Relaxed structures: amorphous SiO2/HfO2 with an oxide layer of 75% Be and 25% Dy

Each slab has the added oxide between SiO2 below and HfO2 above. Learned potentials melted, quenched and relaxed it. DFT then relaxed only its middle, for up to 12 steps.

A slab (Be6Dy2Hf24O105Si24), relaxed in r2SCAN:
161
Lattice="10.5 0 0 0 10.5 0 0 0 28" pbc="T T F"
O 7.549 8.555 5.167
O 9.002 6.321 5.348
O 10.416 8.448 5.304
O 5.518 10.246 5.511
O 6.22 2.295 5.698
Si 8.935 7.883 5.708
O 3.552 1.296 5.808
O 8.865 1.651 5.891
O 2.268 9.375 5.92
O 0.997 1.225 6.037
O 2.024 6.709 5.961
O 0.493 4.634 6.107
Si 5.123 1.172 6.189
O 8.237 4.099 6.158
Si 1.264 8.144 6.207
Si 6.49 9.203 6.246
Si 2.34 0.419 6.442
Si 7.66 2.62 6.41
Si 9.44 5.14 6.376
Si 1.809 5.321 6.827
Si 10.136 1.412 6.862
O 3.163 4.462 7.129
O 5.609 8.139 7.101
O 8.773 8.165 7.316
O 7.305 10.165 7.294
O 9.89 0.076 7.74
O 5.156 1.197 7.826
O 0.75 8.021 7.756
O 10.246 2.674 7.89
O 9.471 5.821 7.854
O 7.465 2.416 8.014
Si 8.641 9.618 8.018
O 2.434 0.303 8.052
O 1.423 5.681 8.38
O 5.323 3.706 8.527
Si 4.047 4.688 8.521
O 4.529 6.225 8.533
Si 0.167 6.698 8.553
Si 5.025 7.752 8.577
Si 6.013 2.256 8.723
O 3.753 8.69 8.994
Si 2.792 9.96 9.403
Si 10.41 2.631 9.523
O 8.33 9.384 9.614
O 6.227 7.78 9.674
O 3.259 4.383 9.898
O 10.288 4.157 9.975
O 1.303 2.018 10.07
O 10.202 6.824 10.082
O 9.278 1.703 10.248
O 6.181 1.961 10.258
O 1.523 9.464 10.266
O 3.474 0.654 10.362
Si 7.11 8.809 10.561
Si 9.817 5.416 10.837
O 6.035 9.963 10.935
Si 2.395 1.551 11.187
O 8.354 5.223 11.441
Si 6.193 0.948 11.502
Si 3.442 4.316 11.479
Be 0.958 9.874 11.601
Si 9.187 1.271 11.804
O 2.797 2.919 11.968
O 7.665 8.284 11.987
O 7.654 1.097 12.225
O 4.902 4.435 12.168
O 0.189 5.486 12.22
O 2.793 5.679 12.199
Be 1.394 6.413 12.344
O 10.063 10.449 12.257
O 1.806 0.589 12.379
O 5.147 1.473 12.575
O 9.938 2.413 12.71
O 1.385 7.824 12.928
Be 0.541 0.843 13.287
O 6.078 6.704 13.324
Hf 8.836 5.048 13.383
Si 7.307 7.773 13.514
Hf 4.354 5.978 13.61
Hf 5.642 2.985 13.753
O 7.343 3.892 13.853
O 8.556 6.848 14.03
Be 10.393 2.795 14.12
O 3.561 7.604 14.426
Si 1.942 7.786 14.44
O 10.257 4.22 14.655
O 4.186 4.265 14.674
O 6.892 8.783 14.678
O 0.445 1.47 14.759
O 1.478 6.396 15.224
O 5.879 1.845 15.274
O 1.354 8.986 15.352
Be 3.462 3.593 15.863
O 1.947 3.333 16.275
Hf 0.692 5.006 16.378
Dy 5.997 8.732 16.614
Hf 0.471 1.608 16.781
O 4.443 10.309 16.939
O 4.371 3.212 17.008
O 9.994 6.68 17.009
O 10.037 10.24 17.031
O 9.962 3.309 17.083
Hf 0.5 8.442 17.059
Hf 5.635 1.581 17.175
O 5.062 6.655 17.222
O 7.083 0.108 17.4
O 2.112 5.436 17.913
O 1.936 1.18 18.037
Be 5.77 5.481 18.033
O 7.577 8.278 18.107
O 2.189 8.447 18.062
O 6.943 2.639 18.173
O 7.312 5.281 18.206
Dy 2.971 3.312 18.54
Hf 3.523 6.792 18.528
Hf 8.597 10.136 18.524
Hf 8.607 3.398 18.62
Hf 8.672 6.691 18.596
Hf 3.362 10.229 18.564
O 9.562 1.511 18.968
O 9.939 8.507 19.021
O 4.451 1.436 19.065
O 9.816 5.03 19.143
O 4.625 5.071 19.09
O 4.529 8.565 19.104
O 3.357 3.272 20.716
O 8.609 3.275 20.706
O 3.358 6.769 20.715
O 8.609 6.768 20.705
O 3.362 10.269 20.714
O 8.612 10.267 20.705
O 0.636 3.264 20.907
O 5.883 3.268 20.911
O 0.637 6.763 20.91
O 5.886 6.766 20.911
O 0.639 10.264 20.904
O 5.886 10.266 20.906
Hf 4.774 1.516 21.199
Hf 10.027 1.513 21.19
Hf 4.771 5.018 21.201
Hf 10.023 5.014 21.193
Hf 4.775 8.517 21.199
Hf 10.026 8.513 21.19
Hf 2.107 3.263 22.3
Hf 7.361 3.267 22.293
Hf 2.108 6.763 22.3
Hf 7.362 6.765 22.294
Hf 2.109 10.263 22.297
Hf 7.363 10.265 22.291
O 0.962 1.511 22.721
O 3.404 1.516 22.671
O 6.217 1.516 22.721
O 8.656 1.519 22.659
O 0.961 5.011 22.723
O 3.402 5.018 22.674
O 6.215 5.016 22.724
O 8.655 5.019 22.667
O 0.962 8.515 22.721
O 3.404 8.515 22.671
O 6.216 8.518 22.722
O 8.657 8.515 22.662

A slab (Be6Dy2Hf24O105Si24), relaxed in r2SCAN:
161
Lattice="10.5 0 0 0 10.5 0 0 0 28" pbc="T T F"
O 5.884 4.93 5.207
O 6.747 2.186 5.293
O 7.482 9.965 5.359
O 4.007 6.961 5.491
O 6.456 7.503 5.505
O 4.28 2.982 5.656
O 2.08 8.963 5.699
O 2.395 1.121 5.775
O 1.597 6.34 5.829
Si 5.82 3.424 5.863
O 1.711 3.65 5.859
Si 5.43 6.338 5.934
Si 7.099 0.85 6.159
Si 2.645 7.499 6.181
O 8.898 7.745 6.218
Si 7.484 8.54 6.171
Si 2.865 2.581 6.296
O 9.919 5.189 6.278
Si 1.023 4.974 6.47
Si 1.762 10.338 6.53
O 0.201 0.15 6.859
O 5.765 0.5 7.059
Si 9.241 6.435 7.108
O 8.332 1.097 7.179
O 6.34 3.605 7.403
O 5.428 6.012 7.55
O 7.07 8.876 7.719
O 7.943 5.783 7.799
O 2.886 7.628 7.785
O 3.097 2.569 7.895
Si 9.657 0.679 7.989
O 2.472 10.2 7.973
O 1.308 4.886 8.072
Si 6.574 5.019 8.186
O 10.321 6.966 8.229
Si 6.027 9.979 8.309
Si 3.154 8.936 8.707
O 10.076 2.051 8.784
O 4.735 9.194 8.837
Si 0.479 5.728 9.185
O 9.597 10.256 9.358
Si 3.109 2.788 9.483
O 6.801 10.409 9.652
O 3.993 4.085 9.757
O 6.295 5.147 9.771
O 10.07 4.513 9.879
Si 0.062 2.942 10.025
O 1.663 3.006 10.124
O 2.494 8.927 10.146
O 3.776 1.554 10.304
O 1.397 6.418 10.291
Si 4.928 5.018 10.662
Si 9.787 0.292 10.914
O 3.962 6.275 11.083
O 10.13 1.872 11.191
Si 6.835 10.038 11.245
O 8.29 0.293 11.639
Si 2.396 6.413 11.572
Si 1.966 9.295 11.619
O 0.427 9.835 11.581
O 5.527 0.312 11.739
Si 4.099 0.98 11.781
O 5.447 4.346 12.018
O 6.853 8.701 12.09
O 2.915 10.468 12.245
O 2.173 7.85 12.362
O 1.974 5.157 12.499
O 7.093 2.394 12.908
Be 8.184 1.333 13.005
O 4.37 2.119 12.958
O 9.896 4.1 13
Si 5.718 3.169 13.066
Si 0.751 4.731 13.534
Be 6.458 8.73 13.612
O 9.036 0.835 14.075
Be 8.938 4.025 14.228
O 0.465 6.162 14.319
O 6.223 7.436 14.436
O 8.085 5.327 14.475
O 5.663 9.809 14.477
O 5.564 3.738 14.565
O 1.362 3.771 14.697
O 9.022 8.644 15.041
Dy 4.654 1.254 15.221
Be 0.361 2.686 15.346
Hf 6.229 5.589 15.278
O 4.253 6.267 15.366
Hf 9.292 6.81 15.402
O 9.299 3.192 15.517
Hf 4.614 8.341 15.528
O 3.314 9.974 15.468
Hf 9.628 0.001 15.723
O 0.758 1.26 15.862
Dy 2.153 5.884 15.912
O 6.157 1.611 16.742
O 7.716 6.642 16.734
O 0.581 9.34 16.703
O 3.166 1.821 16.775
O 0.138 6.469 16.926
Hf 2.208 0.055 17.004
O 6.54 4.5 17.047
O 2.823 7.859 16.982
O 8.736 0.934 17.207
Hf 7.956 2.681 17.163
O 2.136 4.333 17.289
O 5.47 8.207 17.29
Be 7.807 5.401 17.793
Be 2.739 2.941 17.909
O 9.041 4.355 18.014
O 4.061 10.199 18.191
Hf 0.451 8.052 18.307
O 9.07 8.468 18.275
Hf 7.205 8.065 18.381
Hf 5.415 1.119 18.589
Hf 0.543 4.548 18.558
O 4.204 2.92 18.7
Hf 5.28 4.561 18.708
O 4.245 6.197 18.737
Hf 3.737 8.143 18.689
O 6.865 2.742 19.015
O 1.494 2.838 19.025
O 1.873 9.398 18.969
O 6.683 9.903 19.05
O 7.041 6.117 19.062
O 1.395 6.337 19.109
O 0.315 1.038 20.686
O 5.566 1.036 20.688
O 0.311 4.526 20.697
O 5.562 4.525 20.69
O 0.313 8.024 20.686
O 5.564 8.026 20.684
O 2.839 1.028 20.877
O 8.089 1.032 20.885
O 2.836 4.524 20.89
O 8.087 4.529 20.893
O 2.835 8.022 20.875
O 8.086 8.03 20.881
Hf 1.719 2.775 21.176
Hf 6.971 2.779 21.178
Hf 1.719 6.273 21.175
Hf 6.971 6.278 21.173
Hf 1.724 9.776 21.163
Hf 6.974 9.78 21.172
Hf 4.305 1.025 22.268
Hf 9.559 1.029 22.271
Hf 4.307 4.523 22.273
Hf 9.555 4.528 22.28
Hf 4.304 8.023 22.263
Hf 9.555 8.028 22.268
O 5.595 2.777 22.647
O 0.346 6.28 22.647
O 5.595 6.277 22.64
O 0.347 9.78 22.631
O 5.595 9.776 22.635
O 0.347 2.775 22.65
O 3.156 2.771 22.702
O 8.408 2.778 22.707
O 3.157 6.278 22.699
O 8.406 6.283 22.701
O 3.156 9.773 22.689
O 8.408 9.779 22.7

A slab (Be6Dy2Hf24O105Si24), relaxed in r2SCAN:
161
Lattice="10.5 0 0 0 10.5 0 0 0 28" pbc="T T F"
O 0.84 8.941 5.311
O 9.098 7.178 5.553
O 5.346 7.885 5.63
O 3.725 9.862 5.574
O 8.989 4.465 5.815
O 6.382 10.398 5.764
O 1.665 0.791 5.877
O 8.192 1.866 5.97
O 2.261 3.598 6.042
O 4.191 5.452 6.006
O 6.791 5.821 6.03
Si 2.143 9.735 6.015
Si 9.937 8.491 6.09
Si 5.168 9.394 6.197
O 8.937 9.77 6.179
Si 8.383 5.905 6.3
Si 5.375 6.476 6.428
Si 7.77 0.373 6.478
Si 1.586 2.216 6.64
Si 9.028 3.075 6.667
O 0.037 2.566 6.846
Si 2.922 4.879 6.834
O 1.899 6.135 7.073
O 2.336 8.826 7.376
O 10.449 7.977 7.544
O 5.347 9.317 7.826
O 8.534 5.994 7.925
Si 1.474 7.513 7.852
O 2.355 1.893 8.026
O 5.153 6.781 8.025
O 7.542 0.557 8.074
O 8.458 3.424 8.165
O 3.437 4.273 8.265
Si 5.214 8.133 8.941
Si 8.52 4.809 9.035
Si 2.932 2.97 9.08
O 1.511 7.22 9.429
O 10.01 4.883 9.638
Si 7.812 0.675 9.678
O 3.911 8.48 9.817
O 6.441 7.896 9.93
O 1.747 3.532 10.044
O 8.982 1.754 10.118
O 4.016 2.244 10.063
O 7.408 4.994 10.13
O 6.401 1.123 10.322
O 8.38 9.793 10.374
Si 0.602 4.425 10.681
Si 1.164 7.267 10.998
Si 5.283 2.024 11.096
O 10.268 8.058 11.281
O 5.751 3.532 11.378
Si 3.606 8.899 11.378
Si 9.814 1.842 11.505
O 1.053 5.718 11.522
Si 6.232 7.627 11.515
O 0.569 0.913 11.597
Si 6.756 4.748 11.595
Si 8.892 8.855 11.6
O 3.025 10.345 11.613
O 10.348 3.439 11.787
O 2.392 7.878 11.826
O 5.835 6.102 11.916
O 7.75 7.785 12.049
O 5.08 8.613 12.055
Be 1.787 0.35 12.336
O 5.161 1.355 12.588
O 8.708 1.739 12.706
O 7.782 4.676 12.789
O 9.053 9.688 12.973
Be 0.033 3.773 13.345
Si 8.611 0.52 13.759
O 1.63 0.179 13.912
Si 5.613 1.502 14.162
O 10.307 4.966 14.237
O 3.603 8.333 14.229
O 0.599 2.74 14.271
Be 10.234 6.466 14.327
O 7.079 0.46 14.389
Dy 7.073 5.958 14.407
O 5.787 3.029 14.59
Be 0.842 1.289 14.732
O 6.491 8.139 14.735
O 0.786 7.483 14.792
O 9.723 0.674 14.915
O 8.916 6.994 14.934
Hf 1.981 9.011 14.96
O 4.648 0.735 15.221
O 4.98 5.964 15.326
Be 7.025 9.39 15.476
Hf 4.762 7.848 15.683
Hf 0.129 3.828 15.975
O 1.204 1.417 16.38
O 8.413 9.377 16.409
Dy 5.154 4.077 16.46
O 7.241 5.13 16.469
Hf 9.782 7.628 16.553
O 1.914 4.035 16.684
O 3.083 8.689 16.739
O 0.579 9.26 16.715
O 5.919 9.427 16.756
O 10.451 5.717 16.935
Hf 9.876 0.462 16.955
O 9.371 2.46 16.977
O 6.41 2.211 17.135
Hf 4.892 0.826 17.245
O 3.872 2.585 17.512
O 3.61 5.852 17.98
Hf 2.053 2.174 18.108
Hf 1.692 5.556 18.199
O 8.509 7.491 18.169
O 3.225 0.354 18.347
Hf 7.558 5.645 18.338
Hf 7.261 9.212 18.29
Hf 1.947 9.302 18.323
Hf 7.852 2.322 18.422
O 8.54 0.365 18.481
O 0.702 0.447 18.733
O 5.782 4.519 18.727
O 0.999 7.473 18.727
O 5.899 7.216 18.785
O 6 0.291 18.884
O 0.975 3.811 18.904
O 8.569 4.082 18.862
Be 4.86 5.861 18.863
O 7.22 2.208 20.444
O 7.223 5.694 20.444
O 7.218 9.196 20.443
O 1.972 2.197 20.453
O 1.974 5.703 20.451
O 1.97 9.199 20.452
O 4.694 2.201 20.639
O 9.946 2.201 20.639
O 4.697 5.7 20.637
O 9.949 5.702 20.643
O 4.692 9.201 20.64
O 9.944 9.201 20.638
Hf 0.563 0.451 20.934
Hf 5.809 0.451 20.927
Hf 0.566 3.951 20.935
Hf 5.817 3.95 20.93
Hf 0.565 7.452 20.936
Hf 5.812 7.451 20.926
Hf 3.231 2.199 22.035
Hf 8.478 2.2 22.028
Hf 3.234 5.699 22.033
Hf 8.478 5.698 22.03
Hf 3.228 9.199 22.035
Hf 8.476 9.199 22.027
O 1.937 0.449 22.406
O 7.186 0.452 22.392
O 1.942 3.952 22.405
O 7.189 3.952 22.405
O 7.188 7.448 22.396
O 1.94 7.452 22.408
O 9.627 0.45 22.456
O 4.38 0.45 22.459
O 4.384 3.949 22.457
O 9.631 3.948 22.458
O 4.382 7.449 22.456
O 9.628 7.452 22.46

A slab (Be6Dy2Hf24O105Si24), relaxed in r2SCAN:
161
Lattice="10.5 0 0 0 10.5 0 0 0 28" pbc="T T F"
O 9.739 0.756 5.338
O 1.187 9.284 5.468
O 8.251 6.157 5.749
O 9.006 8.667 5.666
O 8.738 3.546 5.765
Si 10.173 9.781 5.924
O 2.245 6.961 6.125
O 3.973 8.956 6.067
O 6.047 0.08 6.183
Si 9.345 2.083 6.248
O 5.645 2.652 6.274
O 3.972 4.904 6.274
O 6.487 8.022 6.336
Si 2.411 8.58 6.339
Si 8.047 7.609 6.463
Si 8.325 4.835 6.686
Si 5.438 9.182 6.742
O 3.032 2.526 6.792
O 0.265 2.458 6.915
Si 4.377 3.445 6.906
Si 6.451 1.424 6.986
O 8.058 1.578 7.109
Si 2.793 5.747 7.053
Si 1.647 2.975 7.547
O 1.712 4.614 7.525
O 6.914 4.845 7.533
O 10.213 9.863 7.545
O 9.506 5.06 7.799
O 2.159 9.079 7.875
O 8.411 7.379 8.072
O 3.34 6.514 8.365
O 5.422 9.258 8.385
O 5.941 1.275 8.519
O 4.755 3.789 8.466
O 0.404 7.352 8.468
Si 0.667 8.96 8.489
Si 9.608 6.411 8.697
Si 6.05 4.673 8.914
O 1.731 2.239 8.976
Si 5.699 10.465 9.462
O 5.5 6.008 9.632
O 7.098 3.944 9.92
Si 3.964 6.515 9.851
O 0.412 9.505 9.996
O 9.627 5.958 10.243
O 7.017 10.422 10.422
Si 1.637 2.493 10.533
O 3.933 7.956 10.547
O 0.414 3.565 10.626
O 4.571 10.39 10.639
O 3.041 5.551 10.782
O 9.203 0.95 10.973
O 3.037 2.87 11.128
Si 0.044 0.069 11.153
O 1.245 1.117 11.323
Si 10.19 4.833 11.284
Si 7.314 3.937 11.518
Si 7.71 0.798 11.595
Si 4.385 9.081 11.626
O 7.164 2.338 11.981
O 8.845 4.295 12.026
O 6.293 4.908 12.229
O 0.814 5.475 12.267
Si 2.443 5.592 12.282
Be 3.213 2.746 12.578
O 5.554 8.47 12.596
O 10.363 9.835 12.579
O 3.326 9.427 12.815
O 7.622 0.179 13.084
O 2.942 6.858 13.076
O 3.085 4.249 13.159
Be 2.664 0.127 13.455
O 3.302 1.536 13.508
Be 6.363 5.32 13.672
Dy 7.314 8.739 14.236
Si 10.388 10.186 14.161
Hf 4.284 7.758 14.279
O 6.454 6.737 14.414
Dy 7.495 2.182 14.503
O 1.526 10.118 14.496
Be 4.213 1.904 14.693
O 6.642 4.193 14.693
Si 3.344 4.524 14.799
O 9.759 1.047 14.862
O 4.474 5.702 14.856
O 9.459 9.095 14.907
O 5.582 1.321 15.017
O 1.996 5.195 15.265
O 5.441 9.153 15.285
O 3.778 3.133 15.477
Be 1.835 9.199 15.772
O 2.988 8.138 15.916
Hf 6.121 5.549 16.269
O 7.637 1.412 16.618
Hf 5.821 0.177 16.687
O 7.795 6.713 16.689
O 7.553 9.414 16.669
Hf 9.283 0.047 16.786
O 0.72 9.6 16.84
O 7.665 4.21 16.925
O 0.368 6.782 16.935
O 0.415 4.226 17.023
O 4.101 4.964 17.195
Hf 2.043 5.59 17.187
O 3.873 10.299 17.176
Hf 9.29 5.532 17.421
O 5.554 7.176 17.675
Be 2.698 0.355 17.989
O 5.565 1.867 17.963
O 9.628 1.611 18.059
O 2.382 1.843 18.096
Hf 3.984 8.414 18.125
Hf 7.463 2.822 18.289
Hf 4.119 3.271 18.287
Hf 7.447 8.086 18.251
Hf 0.614 2.843 18.41
O 2.395 7.167 18.446
Hf 0.517 8.221 18.355
O 9.245 9.473 18.638
O 5.849 9.482 18.726
O 2.247 4.283 18.831
O 9.197 6.957 18.804
O 9.234 4.105 18.901
O 5.904 4.17 18.857
O 2.237 9.648 18.87
O 0.515 3.073 20.449
O 0.53 8.323 20.447
O 4.05 8.325 20.445
O 7.54 8.322 20.45
O 4.04 3.074 20.452
O 7.528 3.071 20.455
O 0.531 0.351 20.64
O 4.035 0.352 20.639
O 7.534 0.352 20.647
O 0.532 5.599 20.647
O 4.038 5.6 20.648
O 7.534 5.601 20.653
Hf 2.283 4.492 20.932
Hf 5.785 4.487 20.941
Hf 9.28 4.486 20.938
Hf 2.284 9.742 20.925
Hf 5.786 9.738 20.929
Hf 9.281 9.737 20.931
Hf 0.527 1.824 22.032
Hf 4.032 1.823 22.033
Hf 7.53 1.824 22.04
Hf 0.536 7.076 22.034
Hf 4.041 7.078 22.033
Hf 7.538 7.078 22.04
O 2.274 3.123 22.399
O 5.779 3.12 22.418
O 9.273 3.121 22.416
O 2.291 8.376 22.396
O 5.791 8.374 22.408
O 9.286 8.373 22.41
O 2.281 0.683 22.45
O 5.777 0.678 22.456
O 9.282 0.678 22.458
O 2.287 5.936 22.456
O 5.785 5.932 22.465
O 9.289 5.93 22.462

A slab (Be6Dy2Hf24O105Si24), relaxed in r2SCAN:
161
Lattice="10.5 0 0 0 10.5 0 0 0 28" pbc="T T F"
O 0.157 7.94 5.427
O 8.508 2.124 5.46
O 2.84 7.321 5.51
O 8 7.351 5.47
O 0.565 1.267 5.614
O 2.162 9.77 5.624
O 5.884 2.443 5.699
O 5.411 6.386 5.675
O 3.276 1.653 5.83
O 7.429 4.682 5.828
O 9.048 9.944 5.825
Si 1.643 8.293 6.007
Si 9.534 1 6.092
Si 7.337 3.072 6.133
Si 6.974 6.236 6.146
Si 9.2 8.319 6.076
Si 1.981 0.748 6.239
Si 3.934 6.487 6.369
Si 4.66 1.943 6.649
O 3.195 5.057 6.594
O 4.979 0.571 7.464
O 1.437 8.235 7.604
O 9.583 1.3 7.696
O 7.467 2.858 7.741
O 4.41 3.12 7.738
O 7.012 6.582 7.747
O 9.196 7.953 7.679
O 4.149 7.168 7.81
O 1.915 0.639 7.885
Si 3.121 4.091 7.882
O 1.792 3.168 8.014
O 7.395 0.229 8.311
Si 8.22 1.629 8.499
Si 5.835 0.018 8.717
Si 8.152 7.243 8.707
Si 1.863 1.843 8.976
O 5.189 9.132 9.041
Si 1.396 7.777 9.129
Si 4.313 7.831 9.226
O 1.024 6.188 9.283
O 3.505 4.603 9.521
O 8.881 6.1 9.64
O 3.233 1.856 9.737
O 7.634 8.329 9.742
O 10.235 3.94 9.795
O 2.832 8.097 9.805
O 0.687 1.612 10.026
O 8.554 1.971 10.042
O 0.273 8.553 9.978
O 5.591 0.891 10.12
Si 10.317 5.503 10.13
O 5.176 6.819 10.092
Si 9.99 2.545 10.544
Si 4.26 1.43 10.864
Si 3.886 4.419 11.124
Be 7.816 8.316 11.213
O 4.52 2.902 11.586
Si 0.195 8.755 11.58
O 10.403 5.63 11.745
Si 5.333 6.894 11.692
O 3.481 0.377 11.79
O 5.14 5.243 11.942
O 0.912 10.159 11.906
O 6.864 7.318 12.046
O 9.134 8.592 11.998
O 10.017 2.663 12.143
O 2.626 4.77 12.069
O 4.279 7.894 12.287
O 1.126 7.746 12.427
Si 2.215 0.122 12.759
Dy 8.529 6.086 12.776
Hf 1.689 6.117 13.26
O 1.601 1.489 13.399
Si 0.008 1.834 13.458
O 9.47 0.567 13.611
Be 3.777 8.379 13.661
O 5.131 0.95 13.774
Dy 5.603 3.007 13.875
O 2.641 9.598 13.943
Be 8.04 1.047 14.146
O 3.153 6.969 14.339
O 7.634 2.471 14.379
O 9.017 7.339 14.355
O 7.271 10.212 14.414
O 8.689 4.848 14.48
O 4.957 8.818 14.726
O 10.32 2.703 14.787
Hf 9.208 9.271 14.841
Si 5.66 10.304 14.767
O 0.668 5.923 14.984
Be 8.798 3.406 15.074
Be 9.511 6.015 15.171
O 0.55 8.78 15.479
Be 1.967 9.546 15.452
O 4.621 3.067 15.659
O 5.995 6.218 15.824
Hf 4.303 7.157 16.053
O 5.389 0.35 16.308
O 9.494 0.393 16.275
O 2.056 0.489 16.324
O 8.221 8.756 16.486
O 2.013 3.018 16.583
O 9.33 6.338 16.726
Hf 1.047 7.063 16.747
O 2.632 8.526 16.699
Hf 3.736 1.823 16.813
Hf 0.196 1.979 16.799
O 9.095 3.342 16.765
O 2.917 5.947 17.032
Hf 7.295 6.974 17.16
O 5.336 8.084 17.541
Hf 2.247 4.292 18.097
Hf 9.371 4.753 18.132
Hf 1.975 9.905 18.149
Hf 9.039 9.87 18.067
O 0.705 5.671 18.227
Hf 5.828 9.94 18.165
O 3.896 0.167 18.372
O 0.346 0.535 18.384
O 7.486 0.521 18.383
O 7.56 5.483 18.388
O 0.519 8.378 18.395
O 3.786 2.96 18.504
O 0.448 3.16 18.58
O 7.526 8.388 18.701
O 2.222 4.195 20.231
O 5.719 4.202 20.228
O 9.22 4.196 20.226
O 2.223 9.443 20.23
O 9.217 9.447 20.227
O 5.72 9.451 20.226
O 2.22 1.666 20.422
O 5.719 1.674 20.421
O 9.221 1.669 20.423
O 2.219 6.916 20.424
O 5.72 6.924 20.427
O 9.22 6.919 20.417
Hf 0.471 2.783 20.712
Hf 3.969 2.787 20.712
Hf 7.47 2.787 20.709
Hf 0.47 8.032 20.709
Hf 3.968 8.035 20.714
Hf 7.47 8.037 20.71
Hf 2.219 0.197 21.814
Hf 5.719 0.201 21.811
Hf 9.218 0.198 21.812
Hf 2.219 5.446 21.816
Hf 5.719 5.45 21.815
Hf 9.219 5.449 21.809
O 0.469 1.344 22.241
O 3.969 1.346 22.238
O 7.468 1.348 22.236
O 0.469 4.153 22.183
O 3.971 4.154 22.187
O 7.47 4.155 22.183
O 0.467 6.595 22.238
O 3.967 6.596 22.242
O 7.473 6.597 22.237
O 0.468 9.403 22.181
O 3.971 9.404 22.187
O 7.47 9.405 22.185

A slab (Be6Dy2Hf24O105Si24), relaxed in r2SCAN:
161
Lattice="10.5 0 0 0 10.5 0 0 0 28" pbc="T T F"
O 2.934 7.616 5.1
O 2.021 5.082 5.253
O 2.283 10.496 5.468
O 10.009 3.853 5.619
O 4.697 5.555 5.658
Si 3.159 6.142 5.784
O 1.854 2.555 5.873
O 7.084 4.106 5.874
Si 2.674 8.983 5.982
Si 1.091 3.98 6.052
O 6.705 0.15 6.232
O 4.266 1.364 6.439
O 9.384 10.019 6.428
Si 2.622 1.268 6.452
Si 8.585 3.684 6.465
Si 6.032 5.204 6.548
O 4.204 9.258 6.559
Si 5.177 0.056 6.838
O 8.49 2.088 6.809
O 6.965 6.523 6.801
O 1.292 8.655 6.813
Si 8.154 0.487 6.959
O 9.471 7.399 7.032
Si 10.236 8.835 7.224
O 2.877 6.383 7.371
O 1.141 4.42 7.618
O 8.774 4.814 7.645
Si 8.352 6.4 7.664
O 2.164 1.002 8.011
O 5.543 4.683 8.021
Si 2.068 5.465 8.434
O 5.476 10.496 8.401
O 8.065 0.122 8.538
O 10.206 9.215 8.805
O 7.961 6.879 9.138
O 3.199 4.607 9.235
Si 4.795 4.726 9.434
O 1.224 6.354 9.479
Si 2.504 1.021 9.61
Si 9.078 10.073 9.658
Si 5.306 0.303 9.973
O 4.046 1.312 9.974
O 2.231 10.001 10.116
O 5.174 6.14 10.157
O 5.388 3.578 10.374
O 1.627 2.024 10.514
O 6.627 0.934 10.6
O 9.213 0.884 10.607
Si 8.396 7.306 10.596
O 8.544 8.936 10.739
O 5.021 9.468 10.881
Si 0.796 6.642 11.029
O 9.653 6.485 11.108
O 0.937 8.218 11.394
Si 7.909 1.414 11.493
O 7.159 7.15 11.644
Si 1.769 9.557 11.597
O 7.58 2.992 11.724
Si 5.705 6.36 11.654
Si 6.001 3.448 11.875
Si 1.1 1.868 12.066
O 1.506 5.751 12.114
O 0.897 0.227 12.281
O 10.298 2.728 12.27
O 4.714 7.345 12.427
Si 4.574 8.971 12.366
O 5.966 4.997 12.463
O 3.019 9.321 12.623
O 5.168 2.491 12.804
O 7.874 0.602 12.893
O 2.213 2.276 13.193
Dy 7.776 8.873 13.322
Be 0.875 5.839 13.491
O 5.572 9.526 13.507
Be 10.036 3.334 13.632
O 10.321 4.795 14.011
Be 5.302 2.167 14.26
O 0.548 7.112 14.343
O 7.81 6.755 14.382
O 9.427 9.733 14.395
O 9.568 2.384 14.717
Si 2.562 2.352 14.773
Hf 8.396 0.97 14.925
O 6.691 2.141 14.933
Be 5.468 9.299 15.14
O 4.105 1.912 15.197
O 2.52 3.934 15.255
Hf 9.46 6.078 15.266
O 4.896 7.709 15.287
Dy 0.695 9.142 15.364
O 7.094 9.428 15.535
O 1.81 1.129 15.608
O 5.51 4.476 15.617
Hf 6.2 6.328 15.595
O 4.398 9.908 16.122
O 9.767 7.708 16.404
O 8.501 4.611 16.515
Hf 6.997 3.208 16.6
Hf 3.672 4.529 16.821
O 2.419 6.386 16.85
O 7.971 1.457 16.99
Hf 3.324 0.769 17.094
O 7.36 6.977 17.109
Hf 3.802 8.098 17.102
Hf 8.294 8.849 17.096
O 9.915 10.248 17.056
O 2.165 9.474 17.279
O 4.936 6.202 17.384
O 2.926 2.764 17.451
O 10.169 2.763 17.555
Be 9.394 1.383 17.676
O 5.522 3.316 17.939
Be 9.304 4.079 17.973
O 5.412 8.699 18.185
Hf 1.316 3.048 18.617
Hf 1.404 6.432 18.645
O 0.291 8.011 18.725
O 0.005 4.871 18.766
Hf 6.206 6.903 18.822
O 4.494 0.663 18.944
O 2.707 4.678 18.873
Hf 0.608 9.937 18.853
O 1.92 1.091 18.951
O 7.736 8.78 19.023
O 8.003 3.896 19.079
O 3.168 7.63 19.064
O 9.666 0.953 19.168
Hf 6.006 9.973 19.832
Hf 6.117 3.264 19.86
O 5.253 5.226 19.958
O 6.912 1.412 20.16
O 7.606 6.373 20.281
O 5.554 7.856 20.539
O 2.027 9.665 20.538
O 1.662 3.021 20.663
O 1.881 6.28 20.678
O 10.037 9.64 20.661
Hf 3.238 1.028 20.8
Hf 8.877 4.708 20.917
O 9.923 6.499 20.915
Hf 8.844 0.886 20.952
O 4.286 2.847 20.952
Hf 3.181 4.641 20.977
Hf 3.469 8.065 20.986
O 9.532 2.804 21.157
O 4.465 9.989 21.224
Hf 8.54 8.008 21.323
O 7.537 9.802 21.32
O 6.968 4.221 21.697
Hf 6.094 6.085 21.776
O 4.099 6.232 22.038
Hf 0.845 9.738 22.25
Hf 0.669 2.853 22.357
Hf 0.784 6.391 22.376
O 2.057 1.07 22.463
O 10.053 0.888 22.644
O 2.138 8.117 22.616
O 2.05 4.496 22.686
O 10.073 4.679 22.697
O 7.37 7.212 22.728
O 10.111 8.149 22.801
